Relaxed structures: R-3m Ba3P2O8(0001) on P-3m1 Ba5Nb4O15(0001)

1 cell of Ba3P2O8(0001) on 1 of Ba5Nb4O15(0001), with [2-1-10] along [11-20]; the film is strained by +3.8% and +3.8% in the plane and −2.2% along its normal. The learned potential PET-MAD placed the film on the substrate, for up to three pairs of terminations. DFT then relaxed up to 6 Å on each side of the interface, with the rest of the substrate held and the rest of the film rigid, and the same atoms of each slab alone.

The interface (19 Ba, 8 Nb, 54 O and 6 P atoms), relaxed in r2SCAN+rVV10:
87
Lattice="5.789 0 0 -2.8945 5.0134 0 0 0 56" pbc="T T F"
Ba 0.001 3.347 7.001
O 1.411 0.825 7.257
O 4.366 0.81 7.26
O 2.9 3.378 7.261
Nb 0 0.001 8.075
Ba 2.894 1.672 9.317
O -0.001 1.716 9.57
O -1.408 4.158 9.569
O 1.41 4.155 9.571
Nb 0 3.344 10.615
Ba 0 0 11.847
O 2.894 0 11.847
O -1.447 2.507 11.847
O 1.447 2.507 11.847
Nb 2.894 1.671 13.085
O 1.469 0.848 14.108
O 4.32 0.848 14.108
O 2.894 3.317 14.108
Ba 0 3.342 14.303
Nb 0 0 15.58
O 0 1.647 16.407
O -1.469 4.19 16.407
O 1.468 4.19 16.407
Ba 2.894 1.671 16.885
Ba 0 3.342 18.561
O 1.426 0.823 19.039
O 4.363 0.823 19.039
O 2.894 3.367 19.039
Nb 0 0 19.866
Ba 2.894 1.671 21.143
O 0 1.696 21.338
O -1.426 4.165 21.338
O 1.426 4.165 21.338
Nb 0 3.342 22.361
Ba 0 0 23.599
O 2.894 0 23.599
O -1.447 2.507 23.599
O 1.447 2.507 23.599
Nb 2.894 1.671 24.841
O 1.471 0.848 25.864
O 4.319 0.85 25.864
O 2.893 3.315 25.863
Ba 0 3.342 26.059
Nb 5.788 0 27.335
O 0.003 1.645 28.158
O -1.471 4.188 28.158
O 1.467 4.193 28.158
Ba 2.893 1.671 28.681
Ba -0.001 3.341 30.351
O 1.272 0.734 30.86
O 4.513 0.735 30.856
O 2.892 3.541 30.857
P 2.892 5.012 31.374
Ba 2.897 1.671 32.919
O -0.007 3.338 32.914
O 2.888 5.01 32.912
P -0.003 3.34 34.45
O -1.28 2.61 34.964
O 1.269 2.599 34.96
O 0.004 4.812 34.961
Ba 2.893 5.012 35.497
Ba 2.893 1.669 37.169
O -0.036 1.869 37.71
O 1.29 4.048 37.708
O -1.259 4.106 37.709
P -0.001 3.341 38.219
O 2.895 1.671 39.726
Ba 2.893 5.012 39.741
O -0.001 3.343 39.756
P 2.894 1.67 41.263
O 4.151 0.905 41.774
O 1.602 0.964 41.772
O 2.925 3.141 41.774
Ba -0.001 3.341 42.313
Ba 2.893 5.012 43.985
O 2.858 0.198 44.526
O 1.635 2.434 44.525
O 4.184 2.377 44.524
P 2.893 1.671 45.021
O -2.89 5.009 46.519
O 2.896 1.673 46.566
Ba -0.005 3.341 46.616
P 2.892 5.011 48.064
O 0.019 1.458 48.587
O -1.647 4.258 48.592
O 1.613 4.304 48.584
Ba 2.894 1.669 49

The strained slab of R-3m Ba3P2O8(0001) alone (9 Ba, 24 O and 6 P atoms), relaxed in r2SCAN+rVV10:
39
Lattice="5.789 0 0 -2.8945 5.0134 0 0 0 32" pbc="T T F"
Ba 0 3.338 6.746
O 1.27 0.715 7.136
O 4.53 0.74 7.138
O 2.878 3.551 7.131
P 2.893 5.009 7.66
Ba 2.893 1.671 9.124
O 0 3.335 9.176
O 2.894 5.004 9.205
P 0 3.338 10.721
O -1.278 2.608 11.217
O 1.271 2.597 11.218
O 0.006 4.811 11.215
Ba 2.895 5.01 11.753
Ba 2.895 1.668 13.425
O -0.034 1.867 13.966
O 1.292 4.046 13.964
O -1.258 4.104 13.965
P 0 3.34 14.475
O 2.896 1.669 15.982
O 0.001 3.341 16.012
Ba 2.895 5.01 15.997
P 2.895 1.668 17.519
O 4.153 0.903 18.03
O 1.603 0.962 18.028
O 2.926 3.139 18.03
Ba 0 3.339 18.569
Ba 2.894 5.01 20.241
O 2.86 0.196 20.782
O 1.637 2.433 20.781
O 4.186 2.375 20.78
P 2.895 1.669 21.277
O 2.897 1.671 22.822
O -2.889 5.007 22.775
Ba -0.004 3.339 22.872
P 2.894 5.009 24.32
O 0.021 1.456 24.843
O -1.645 4.256 24.848
O 1.615 4.302 24.84
Ba 2.896 1.667 25.257
